Relaxed structures from a DFT study of these cases:
- dicarbonyl(cyclopentadienyl)(ethyl)ruthenium adsorbed on AlN(0001), with NH2 on three in four of the top Al atoms and NH3 on the rest
- the reaction RuCpEt(CO)2 → Ru(C5H5)Et(CO)* + CO (RuCpEt(CO)2 = dicarbonyl(cyclopentadienyl)(ethyl)ruthenium) on AlN(0001), with NH2 on three in four of the top Al atoms and NH3 on the rest
- the reaction N-H* + RuCpEt(CO)2 → N-Ru(C5H5)(CO)2* + C2H6 (RuCpEt(CO)2 = dicarbonyl(cyclopentadienyl)(ethyl)ruthenium) on AlN(0001), with NH2 on three in four of the top Al atoms and NH3 on the rest

They can include metastable forms and reference structures, such as a clean host or a free molecule. Learned potentials proposed many of the starting structures, and made any amorphous part.

A slab (Al48C9H46N60O2Ru), relaxed in r2SCAN+rVV10 with the first 57 atoms held:
166
Lattice="10.7517 0 0 -5.3759 9.3113 0 0 0 32.5" pbc="T T F"
H 1.787 0.009 6
H -0.886 1.552 6
H 1.786 3.095 6
H 7.163 3.113 6
H 4.49 4.656 6
H 1.787 6.216 6
H 7.163 6.199 6
H -0.885 7.759 6
H 1.787 9.303 6
N 7.169 0.002 7.022
N 4.48 1.552 7.023
N 9.854 1.552 7.022
N 1.793 3.106 7.022
N 7.169 3.103 7.022
N -0.896 4.656 7.023
N 4.478 4.656 7.022
N -3.583 6.209 7.023
N 1.793 6.206 7.022
N -0.897 7.76 7.023
N 4.48 7.759 7.023
N -3.583 9.31 7.023
Al 3.621 0.063 7.587
Al 0.896 1.552 7.617
Al 6.199 1.552 7.587
Al 3.62 3.04 7.587
Al -1.755 3.167 7.587
Al 0.823 4.656 7.587
Al 6.272 4.656 7.617
Al -1.755 6.144 7.587
Al 3.62 6.271 7.587
Al 0.896 7.76 7.617
Al 6.199 7.759 7.587
Al 3.621 9.248 7.587
N 3.584 0 9.482
N 8.96 0 9.482
N 0.896 1.552 9.482
N 6.272 1.552 9.482
N -1.792 3.104 9.482
N 3.584 3.104 9.482
N 0.896 4.656 9.482
N 6.272 4.656 9.482
N -1.792 6.208 9.482
N 3.584 6.208 9.482
N -4.48 7.759 9.482
N 0.896 7.759 9.482
Al 1.792 0 10.07
Al 7.168 0 10.07
Al -0.896 1.552 10.07
Al 4.48 1.552 10.07
Al 1.792 3.104 10.07
Al 7.168 3.104 10.07
Al -0.896 4.656 10.07
Al 4.48 4.656 10.07
Al -3.584 6.208 10.07
Al 1.792 6.208 10.07
Al -0.896 7.759 10.07
Al 4.48 7.759 10.07
N 1.79 0.006 11.945
N 7.163 6.203 11.945
N -0.889 7.757 11.946
N -0.893 1.549 11.952
N 4.481 1.555 11.957
N 1.786 3.103 11.95
N 7.169 3.109 11.952
N -0.895 4.654 11.958
N 4.483 4.652 11.951
N 1.794 6.213 11.951
N 4.477 7.759 11.958
N 1.788 9.31 11.952
Al -1.791 9.305 12.549
Al 8.953 0.003 12.568
Al 0.895 1.554 12.579
Al 6.279 1.556 12.568
Al 3.575 3.108 12.566
Al 8.961 3.097 12.568
Al 0.902 4.662 12.567
Al 6.271 4.654 12.583
Al -1.798 6.211 12.553
Al 3.585 6.199 12.567
Al -4.475 7.761 12.551
Al 0.899 7.76 12.584
N -1.804 6.213 14.429
N -4.473 7.766 14.425
N -1.788 9.299 14.422
N 0.895 1.553 14.457
N 6.275 1.565 14.452
N -1.781 3.096 14.453
N 3.563 3.1 14.45
N 0.901 4.674 14.452
N 6.27 4.655 14.461
N 3.596 6.192 14.453
N 0.899 7.76 14.463
N 3.572 9.308 14.453
Al 1.802 0.003 15.049
Al 4.473 1.546 14.965
Al -0.899 4.666 14.972
Al 4.487 7.757 14.971
Al 7.154 0.007 15.096
Al 9.859 1.537 15.088
Al 1.767 3.11 15.084
Al 7.18 3.114 15.09
Al 4.486 4.632 15.085
Al 1.81 6.224 15.089
Al 7.158 6.213 15.065
Al -0.895 7.751 15.06
N 1.861 0.078 16.912
N 7.005 0.06 16.938
N 9.896 1.382 16.938
N 4.413 1.484 16.896
N 1.574 3.16 16.927
N 7.297 3.23 16.931
N 4.534 4.444 16.928
N -0.947 4.757 16.905
N 7.046 6.244 16.928
N 1.923 6.368 16.929
N -0.883 7.663 16.927
N 4.566 7.747 16.905
H 1.009 0.564 17.192
H 5.204 0.915 17.22
H 3.518 1.039 17.181
H -1.845 4.353 17.208
H -0.894 5.759 17.182
H 5.399 7.189 17.185
H -0.06 8.173 17.247
H 4.666 8.718 17.224
H 4.499 2.441 17.255
H -0.166 4.214 17.283
H 7.06 5.277 17.252
H 3.693 7.346 17.263
H -1.66 8.176 17.33
H -3.608 8.475 17.343
H 9.042 1.127 17.412
H -0.374 2.118 17.441
H 7.932 2.63 17.435
H 1.786 4.032 17.39
H 3.664 4.241 17.399
H -2.9 6.66 17.383
H 7.141 0.915 17.456
H 1.917 2.402 17.505
H 6.437 3.325 17.457
H 5.056 5.097 17.497
H 2.534 5.766 17.459
H 1.093 6.536 17.482
H 1.956 8.579 17.476
H 0.874 1.098 19.334
H -2.413 8.744 19.45
O 6.039 2.018 19.728
O 2.706 4.748 19.738
C 1.433 0.847 20.222
C 4.973 2.037 20.169
C 2.937 3.704 20.176
C -2.842 9.275 20.285
Ru 3.276 2.041 20.897
C 1.192 1.347 21.544
C -2.394 9.216 21.646
H 0.41 2.033 21.83
H -1.582 8.613 22.021
H 4.612 3.986 22.268
C 2.138 0.749 22.413
C 4.123 3.068 22.594
H 5.973 1.941 22.797
H 3.267 3.362 23.206
C 5.1 2.219 23.391
H 2.228 0.939 23.471
H 4.649 1.293 23.753
H 5.464 2.766 24.269

A slab (Al48C9H46N60O2Ru), relaxed in r2SCAN+rVV10 with the first 57 atoms held:
166
Lattice="10.7517 0 0 -5.3759 9.3113 0 0 0 32.5" pbc="T T F"
H 1.787 0.009 6
H -0.886 1.552 6
H 1.786 3.095 6
H 7.163 3.113 6
H 4.49 4.656 6
H 1.787 6.216 6
H 7.163 6.199 6
H -0.885 7.759 6
H 1.787 9.303 6
N 7.169 0.002 7.022
N 4.48 1.552 7.023
N 9.854 1.552 7.022
N 1.793 3.106 7.022
N 7.169 3.103 7.022
N -0.896 4.656 7.023
N 4.478 4.656 7.022
N -3.583 6.209 7.023
N 1.793 6.206 7.022
N -0.897 7.76 7.023
N 4.48 7.759 7.023
N -3.583 9.31 7.023
Al 3.621 0.063 7.587
Al 0.896 1.552 7.617
Al 6.199 1.552 7.587
Al 3.62 3.04 7.587
Al -1.755 3.167 7.587
Al 0.823 4.656 7.587
Al 6.272 4.656 7.617
Al -1.755 6.144 7.587
Al 3.62 6.271 7.587
Al 0.896 7.76 7.617
Al 6.199 7.759 7.587
Al 3.621 9.248 7.587
N 3.584 0 9.482
N 8.96 0 9.482
N 0.896 1.552 9.482
N 6.272 1.552 9.482
N -1.792 3.104 9.482
N 3.584 3.104 9.482
N 0.896 4.656 9.482
N 6.272 4.656 9.482
N -1.792 6.208 9.482
N 3.584 6.208 9.482
N -4.48 7.759 9.482
N 0.896 7.759 9.482
Al 1.792 0 10.07
Al 7.168 0 10.07
Al -0.896 1.552 10.07
Al 4.48 1.552 10.07
Al 1.792 3.104 10.07
Al 7.168 3.104 10.07
Al -0.896 4.656 10.07
Al 4.48 4.656 10.07
Al -3.584 6.208 10.07
Al 1.792 6.208 10.07
Al -0.896 7.759 10.07
Al 4.48 7.759 10.07
N 1.797 0.008 11.95
N -0.891 1.555 11.946
N 1.786 3.103 11.948
N 7.169 3.109 11.947
N 4.48 4.653 11.946
N -3.582 6.204 11.949
N 4.476 1.549 11.957
N -0.896 4.658 11.964
N 1.789 6.216 11.954
N -0.892 7.756 11.951
N 4.483 7.756 11.951
N 1.786 9.304 11.954
Al 8.963 0.004 12.546
Al 0.896 1.554 12.583
Al 6.274 1.558 12.553
Al 3.575 3.106 12.564
Al 8.959 3.099 12.567
Al 0.904 4.659 12.567
Al 6.268 4.656 12.574
Al -1.794 6.215 12.573
Al 3.583 6.201 12.56
Al -4.469 7.763 12.553
Al 0.887 7.757 12.592
Al -1.789 9.299 12.571
N 6.274 1.565 14.427
N 3.568 3.098 14.443
N 0.907 4.671 14.449
N 6.261 4.658 14.443
N 3.587 6.203 14.443
N -4.466 7.772 14.425
N 3.591 9.308 14.416
N 0.895 1.553 14.457
N -1.787 3.101 14.455
N -1.793 6.22 14.466
N 0.876 7.762 14.488
N -1.775 9.289 14.464
Al 7.178 0.013 15.023
Al 4.487 1.553 14.968
Al -0.891 4.657 14.976
Al 4.492 7.761 14.952
Al 1.798 0.01 15.073
Al 9.857 1.539 15.09
Al 1.775 3.108 15.089
Al 7.172 3.119 15.076
Al 4.479 4.644 15.08
Al 1.804 6.221 15.088
Al 7.147 6.21 15.069
Al -0.905 7.752 15.129
N 1.917 0.144 16.907
N 7.222 0.183 16.859
N -0.809 1.426 16.942
N 4.388 1.565 16.894
N 7.152 3.05 16.907
N 1.642 3.174 16.918
N 4.432 4.475 16.919
N -0.84 4.798 16.908
N 6.932 6.194 16.893
N 1.726 6.279 16.935
O -1.076 7.639 16.934
N 4.574 7.773 16.887
H 3.456 1.139 17.115
H 7.212 1.201 17.056
H 0.018 5.335 17.145
H 5.431 7.211 17.124
H 4.429 2.551 17.193
H 4.661 8.757 17.198
H -0.059 2.022 17.287
H 6.301 3.38 17.349
H 3.527 4.234 17.304
H -1.636 5.317 17.272
H 6.903 5.259 17.281
H 3.75 7.332 17.29
H 2.674 9.132 17.311
H 1.061 0.424 17.37
H 5.094 1.046 17.404
H -0.775 3.901 17.379
H 1.549 4.026 17.448
H 1.383 7.091 17.427
H -3.07 8.688 17.439
H 9.115 1.623 17.487
H 1.936 2.419 17.519
H 7.908 3.306 17.521
H 4.906 5.128 17.528
H 2.418 5.827 17.514
H -3.252 6.742 17.53
H 0.827 8.96 17.814
C -0.899 7.778 18.241
N 0.117 8.566 18.563
H 2.705 0.829 19.428
O 8.121 4.349 19.394
C -2.355 5.485 19.496
H -4.75 8.446 19.49
H 0.341 8.619 19.544
H 0.566 6.181 19.797
Ru -1.969 7.197 19.885
C 2.548 0.053 20.162
C -3.917 8.455 20.176
C -0.091 6.451 20.631
H -0.549 4.384 21.134
H 0.379 7.308 21.133
C -1.971 9.069 21.249
C -3.726 7.58 21.288
H 4.302 0.294 21.517
C -0.171 5.29 21.611
H 6.368 6.776 21.58
C -2.528 7.952 21.949
H 0.814 5.052 22.031
H -0.836 5.508 22.45
H -2.125 7.496 22.839

A slab (Al48C9H46N60O2Ru), relaxed in r2SCAN+rVV10 with the first 57 atoms held:
166
Lattice="10.7517 0 0 -5.3759 9.3113 0 0 0 32.5" pbc="T T F"
H 1.787 0.009 6
H -0.886 1.552 6
H 1.786 3.095 6
H 7.163 3.113 6
H 4.49 4.656 6
H 1.787 6.216 6
H 7.163 6.199 6
H -0.885 7.759 6
H 1.787 9.303 6
N 7.169 0.002 7.022
N 4.48 1.552 7.023
N 9.854 1.552 7.022
N 1.793 3.106 7.022
N 7.169 3.103 7.022
N -0.896 4.656 7.023
N 4.478 4.656 7.022
N -3.583 6.209 7.023
N 1.793 6.206 7.022
N -0.897 7.76 7.023
N 4.48 7.759 7.023
N -3.583 9.31 7.023
Al 3.621 0.063 7.587
Al 0.896 1.552 7.617
Al 6.199 1.552 7.587
Al 3.62 3.04 7.587
Al -1.755 3.167 7.587
Al 0.823 4.656 7.587
Al 6.272 4.656 7.617
Al -1.755 6.144 7.587
Al 3.62 6.271 7.587
Al 0.896 7.76 7.617
Al 6.199 7.759 7.587
Al 3.621 9.248 7.587
N 3.584 0 9.482
N 8.96 0 9.482
N 0.896 1.552 9.482
N 6.272 1.552 9.482
N -1.792 3.104 9.482
N 3.584 3.104 9.482
N 0.896 4.656 9.482
N 6.272 4.656 9.482
N -1.792 6.208 9.482
N 3.584 6.208 9.482
N -4.48 7.759 9.482
N 0.896 7.759 9.482
Al 1.792 0 10.07
Al 7.168 0 10.07
Al -0.896 1.552 10.07
Al 4.48 1.552 10.07
Al 1.792 3.104 10.07
Al 7.168 3.104 10.07
Al -0.896 4.656 10.07
Al 4.48 4.656 10.07
Al -3.584 6.208 10.07
Al 1.792 6.208 10.07
Al -0.896 7.759 10.07
Al 4.48 7.759 10.07
N 1.791 0.007 11.946
N 7.163 6.203 11.946
N -0.889 7.757 11.946
N -0.893 1.549 11.951
N 4.481 1.554 11.958
N 1.787 3.103 11.95
N 7.169 3.108 11.951
N -0.895 4.654 11.958
N 4.483 4.652 11.951
N 1.793 6.213 11.951
N 4.477 7.759 11.958
N 1.787 9.31 11.952
Al 8.953 0.003 12.568
Al 0.894 1.555 12.58
Al 6.278 1.556 12.568
Al 3.576 3.107 12.565
Al 8.96 3.097 12.567
Al 0.903 4.661 12.566
Al 6.271 4.654 12.581
Al -1.797 6.212 12.553
Al 3.585 6.199 12.567
Al -4.475 7.762 12.551
Al 0.898 7.759 12.584
Al -1.791 9.304 12.552
N -1.803 6.212 14.429
N -4.472 7.767 14.426
N -1.789 9.299 14.427
N 0.895 1.556 14.458
N 6.275 1.564 14.452
N -1.783 3.096 14.451
N 3.564 3.099 14.45
N 0.902 4.673 14.451
N 6.272 4.655 14.459
N 3.597 6.192 14.452
N 0.897 7.758 14.464
N 3.572 9.308 14.452
Al 4.475 1.545 14.969
Al -0.899 4.664 14.97
Al 4.487 7.758 14.97
Al 1.8 0.006 15.052
Al 7.154 0.005 15.094
Al 9.857 1.538 15.091
Al 1.769 3.111 15.084
Al 7.179 3.114 15.092
Al 4.488 4.631 15.08
Al 1.809 6.223 15.086
Al 7.159 6.212 15.059
Al -0.897 7.75 15.066
N 1.861 0.072 16.918
N 7 0.052 16.935
N 9.897 1.389 16.931
N 4.43 1.465 16.902
N 1.588 3.153 16.929
N 7.306 3.221 16.936
N 4.538 4.433 16.919
N -0.938 4.743 16.902
N 7.058 6.24 16.924
N 1.94 6.35 16.927
N -0.87 7.644 16.932
N 4.571 7.745 16.903
H 0.999 0.533 17.213
H 5.228 0.887 17.206
H 3.537 1.018 17.183
H -1.835 4.343 17.209
H 7.065 5.272 17.244
H -0.874 5.744 17.181
H 5.407 7.192 17.183
H 4.671 8.716 17.224
H 4.521 2.417 17.268
H -0.159 4.189 17.269
H 3.704 7.344 17.272
H -0.039 8.138 17.256
H -3.588 8.455 17.323
H 7.202 0.903 17.437
H 7.961 2.623 17.417
H 1.799 4.013 17.415
H 3.673 4.189 17.38
H 2.583 5.745 17.416
H -2.869 6.642 17.357
H -1.633 8.137 17.383
H 9.091 1.089 17.458
H -0.33 2.074 17.459
H 1.887 2.372 17.497
H 6.452 3.308 17.471
H 5.044 5.079 17.51
H 1.123 6.492 17.506
H 1.968 8.572 17.466
H 5.57 6.244 19.245
H 2.176 0.05 19.286
H 3.086 6.519 19.644
H 3.543 4.812 19.665
O 8.871 0.113 19.766
H -2.715 6.787 19.835
C 3.678 5.773 20.182
C 5.146 6.15 20.248
C -3.192 8.916 20.272
C 4.333 8.855 20.322
C -2.917 7.558 20.564
H 5.711 5.374 20.772
H 3.237 5.664 21.174
Ru 5.685 7.985 21.235
C 1.94 0.281 21.51
H 1.711 1.329 21.625
C -3.004 7.374 21.972
H -2.83 6.454 22.509
C 4.513 7.557 22.597
C -3.319 8.644 22.552
O 3.812 7.315 23.479
H -3.451 8.84 23.605

A slab (Al48C9H46N60O2Ru), relaxed in r2SCAN+rVV10 with the first 57 atoms held:
166
Lattice="10.7517 0 0 -5.3759 9.3113 0 0 0 32.5" pbc="T T F"
H 1.787 0.009 6
H -0.886 1.552 6
H 1.786 3.095 6
H 7.163 3.113 6
H 4.49 4.656 6
H 1.787 6.216 6
H 7.163 6.199 6
H -0.885 7.759 6
H 1.787 9.303 6
N 7.169 0.002 7.022
N 4.48 1.552 7.023
N 9.854 1.552 7.022
N 1.793 3.106 7.022
N 7.169 3.103 7.022
N -0.896 4.656 7.023
N 4.478 4.656 7.022
N -3.583 6.209 7.023
N 1.793 6.206 7.022
N -0.897 7.76 7.023
N 4.48 7.759 7.023
N -3.583 9.31 7.023
Al 3.621 0.063 7.587
Al 0.896 1.552 7.617
Al 6.199 1.552 7.587
Al 3.62 3.04 7.587
Al -1.755 3.167 7.587
Al 0.823 4.656 7.587
Al 6.272 4.656 7.617
Al -1.755 6.144 7.587
Al 3.62 6.271 7.587
Al 0.896 7.76 7.617
Al 6.199 7.759 7.587
Al 3.621 9.248 7.587
N 3.584 0 9.482
N 8.96 0 9.482
N 0.896 1.552 9.482
N 6.272 1.552 9.482
N -1.792 3.104 9.482
N 3.584 3.104 9.482
N 0.896 4.656 9.482
N 6.272 4.656 9.482
N -1.792 6.208 9.482
N 3.584 6.208 9.482
N -4.48 7.759 9.482
N 0.896 7.759 9.482
Al 1.792 0 10.07
Al 7.168 0 10.07
Al -0.896 1.552 10.07
Al 4.48 1.552 10.07
Al 1.792 3.104 10.07
Al 7.168 3.104 10.07
Al -0.896 4.656 10.07
Al 4.48 4.656 10.07
Al -3.584 6.208 10.07
Al 1.792 6.208 10.07
Al -0.896 7.759 10.07
Al 4.48 7.759 10.07
N 1.797 0.008 11.95
N -0.891 1.554 11.946
N 1.786 3.103 11.948
N 7.169 3.109 11.947
N 4.48 4.652 11.946
N -3.582 6.204 11.949
N 4.476 1.549 11.957
N -0.896 4.658 11.964
N 1.789 6.216 11.954
N -0.892 7.756 11.951
N 4.483 7.756 11.951
N 1.786 9.304 11.954
Al 8.963 0.003 12.546
Al 0.896 1.554 12.583
Al 6.274 1.558 12.553
Al 3.575 3.106 12.564
Al 8.959 3.099 12.567
Al 0.904 4.658 12.567
Al 6.268 4.656 12.574
Al -1.794 6.215 12.573
Al 3.583 6.201 12.56
Al -4.469 7.763 12.553
Al 0.887 7.757 12.592
Al -1.789 9.299 12.572
N 6.274 1.564 14.427
N 3.568 3.098 14.443
N 0.907 4.671 14.449
N 6.261 4.657 14.443
N 3.587 6.203 14.442
N -4.466 7.772 14.425
N 3.591 9.308 14.416
N 0.895 1.552 14.457
N -1.787 3.1 14.455
N -1.794 6.219 14.465
N 0.876 7.762 14.488
N -1.776 9.288 14.464
Al 7.178 0.012 15.024
Al 4.487 1.552 14.968
Al -0.891 4.656 14.975
Al 4.491 7.76 14.952
Al 1.798 0.009 15.073
Al 9.857 1.539 15.09
Al 1.775 3.108 15.09
Al 7.172 3.119 15.076
Al 4.479 4.644 15.08
Al 1.804 6.221 15.088
Al 7.147 6.21 15.068
Al -0.905 7.751 15.129
N 1.917 0.141 16.908
N 7.221 0.181 16.859
N -0.81 1.426 16.942
N 4.389 1.565 16.894
N 7.151 3.049 16.906
N 1.645 3.171 16.919
N 4.433 4.477 16.919
N -0.836 4.796 16.906
N 6.932 6.194 16.893
N 1.727 6.278 16.934
O -1.075 7.635 16.932
N 4.574 7.774 16.887
H 3.459 1.137 17.117
H 7.211 1.199 17.057
H 0.023 5.331 17.143
H 5.431 7.213 17.125
H 4.427 2.551 17.192
H 4.66 8.759 17.196
H -0.058 2.021 17.287
H 6.3 3.38 17.347
H 3.528 4.234 17.305
H -1.63 5.317 17.274
H 6.905 5.259 17.282
H 3.75 7.333 17.291
H 2.672 9.131 17.312
H 1.061 0.418 17.373
H 5.098 1.048 17.404
H -0.773 3.898 17.377
H 1.383 7.089 17.428
H -3.069 8.682 17.436
H 9.114 1.624 17.487
H 1.937 2.411 17.515
H 7.907 3.305 17.52
H 1.549 4.019 17.456
H 4.907 5.128 17.528
H 2.419 5.824 17.512
H -3.247 6.74 17.528
H 0.824 8.959 17.814
C -0.898 7.771 18.24
N 0.113 8.566 18.563
H 2.682 0.797 19.431
O 8.14 4.323 19.395
C -2.339 5.461 19.494
H -4.755 8.395 19.488
H 0.338 8.616 19.544
H 0.585 6.192 19.793
Ru -1.963 7.175 19.884
C 2.533 0.019 20.164
C -3.923 8.411 20.176
C -0.078 6.445 20.627
H -0.513 4.367 21.104
H 0.379 7.301 21.142
C -3.724 7.535 21.286
C -1.984 9.041 21.252
H 4.284 0.275 21.522
C -0.146 5.271 21.593
H 6.379 6.723 21.575
C -2.529 7.917 21.948
H 0.841 5.038 22.012
H -0.816 5.471 22.433
H -2.122 7.462 22.837

A slab (Al48C9H46N60O2Ru), relaxed in r2SCAN+rVV10 with the first 57 atoms held:
166
Lattice="10.7517 0 0 -5.3759 9.3113 0 0 0 32.5" pbc="T T F"
H 1.787 0.009 6
H -0.886 1.552 6
H 1.786 3.095 6
H 7.163 3.113 6
H 4.49 4.656 6
H 1.787 6.216 6
H 7.163 6.199 6
H -0.885 7.759 6
H 1.787 9.303 6
N 7.169 0.002 7.022
N 4.48 1.552 7.023
N 9.854 1.552 7.022
N 1.793 3.106 7.022
N 7.169 3.103 7.022
N -0.896 4.656 7.023
N 4.478 4.656 7.022
N -3.583 6.209 7.023
N 1.793 6.206 7.022
N -0.897 7.76 7.023
N 4.48 7.759 7.023
N -3.583 9.31 7.023
Al 3.621 0.063 7.587
Al 0.896 1.552 7.617
Al 6.199 1.552 7.587
Al 3.62 3.04 7.587
Al -1.755 3.167 7.587
Al 0.823 4.656 7.587
Al 6.272 4.656 7.617
Al -1.755 6.144 7.587
Al 3.62 6.271 7.587
Al 0.896 7.76 7.617
Al 6.199 7.759 7.587
Al 3.621 9.248 7.587
N 3.584 0 9.482
N 8.96 0 9.482
N 0.896 1.552 9.482
N 6.272 1.552 9.482
N -1.792 3.104 9.482
N 3.584 3.104 9.482
N 0.896 4.656 9.482
N 6.272 4.656 9.482
N -1.792 6.208 9.482
N 3.584 6.208 9.482
N -4.48 7.759 9.482
N 0.896 7.759 9.482
Al 1.792 0 10.07
Al 7.168 0 10.07
Al -0.896 1.552 10.07
Al 4.48 1.552 10.07
Al 1.792 3.104 10.07
Al 7.168 3.104 10.07
Al -0.896 4.656 10.07
Al 4.48 4.656 10.07
Al -3.584 6.208 10.07
Al 1.792 6.208 10.07
Al -0.896 7.759 10.07
Al 4.48 7.759 10.07
N 1.791 0.006 11.946
N 7.162 6.204 11.946
N -0.889 7.757 11.946
N -0.893 1.548 11.951
N 4.481 1.554 11.958
N 1.787 3.103 11.95
N 7.169 3.108 11.951
N -0.895 4.655 11.957
N 4.483 4.652 11.951
N 1.794 6.213 11.951
N 4.478 7.759 11.958
N 1.788 9.31 11.952
Al 8.953 0.002 12.569
Al 0.895 1.553 12.579
Al 6.279 1.555 12.567
Al 3.576 3.107 12.565
Al 8.96 3.097 12.565
Al 0.902 4.662 12.564
Al 6.271 4.655 12.582
Al -1.798 6.212 12.553
Al 3.585 6.199 12.568
Al -4.475 7.762 12.555
Al 0.898 7.76 12.585
Al -1.792 9.304 12.552
N -1.781 3.095 14.449
N 3.565 3.099 14.449
N 0.9 4.676 14.447
N -1.804 6.213 14.428
N -4.471 7.768 14.431
N -1.789 9.299 14.427
N 0.896 1.552 14.458
N 6.277 1.564 14.452
N 6.271 4.656 14.46
N 3.597 6.192 14.454
N 0.898 7.76 14.464
N 3.572 9.307 14.454
Al 4.476 1.545 14.966
Al -0.9 4.666 14.966
Al 4.487 7.756 14.976
Al 1.803 0.005 15.059
Al 7.155 0.006 15.097
Al 9.858 1.537 15.086
Al 1.767 3.111 15.073
Al 7.181 3.114 15.088
Al 4.487 4.631 15.085
Al 1.809 6.223 15.088
Al 7.16 6.213 15.066
Al -0.896 7.75 15.065
N 1.867 0.094 16.928
N 7.011 0.055 16.939
N 9.898 1.381 16.932
N 4.421 1.475 16.896
N 1.574 3.173 16.919
N 7.307 3.227 16.928
N 4.543 4.441 16.926
N -0.937 4.747 16.899
N 7.05 6.237 16.928
N 1.931 6.348 16.926
N -0.859 7.645 16.928
N 4.581 7.749 16.909
H 1.001 0.555 17.212
H 5.211 0.901 17.218
H 3.524 1.028 17.172
H -1.834 4.344 17.206
H 7.068 5.269 17.248
H -0.873 5.749 17.176
H 5.417 7.192 17.187
H -0.033 8.154 17.242
H 4.687 8.723 17.221
H 4.509 2.428 17.263
H -0.151 4.194 17.253
H 3.72 7.355 17.294
H 9.059 1.11 17.423
H 7.945 2.621 17.421
H 1.827 4.052 17.35
H 3.687 4.216 17.412
H 2.601 5.796 17.44
H -2.903 6.656 17.391
H -1.627 8.119 17.39
H -3.564 8.493 17.368
H 7.153 0.906 17.462
H -0.349 2.087 17.453
H 1.945 2.419 17.482
H 6.449 3.316 17.456
H 5.065 5.097 17.492
H 1.118 6.504 17.507
H 1.963 8.57 17.471
H 2.084 0.908 19.263
H 0.72 3.201 19.48
O 5.954 2.165 19.696
O 3.665 5.87 19.771
C 1.923 1.468 20.176
C 4.964 2.547 20.151
C 3.574 4.806 20.209
C 1.198 2.675 20.293
Ru 3.368 3.104 20.897
C 2.4 1.115 21.481
H 2.976 0.237 21.73
C 1.219 3.082 21.667
H 6.489 4.01 21.833
H 5.544 5.491 21.911
H 0.738 3.954 22.08
C 1.949 2.104 22.391
C 5.746 4.549 22.423
C 4.484 3.732 22.63
H 4.719 2.807 23.163
H 3.767 4.293 23.236
H 2.164 2.134 23.448
H 6.211 4.795 23.385
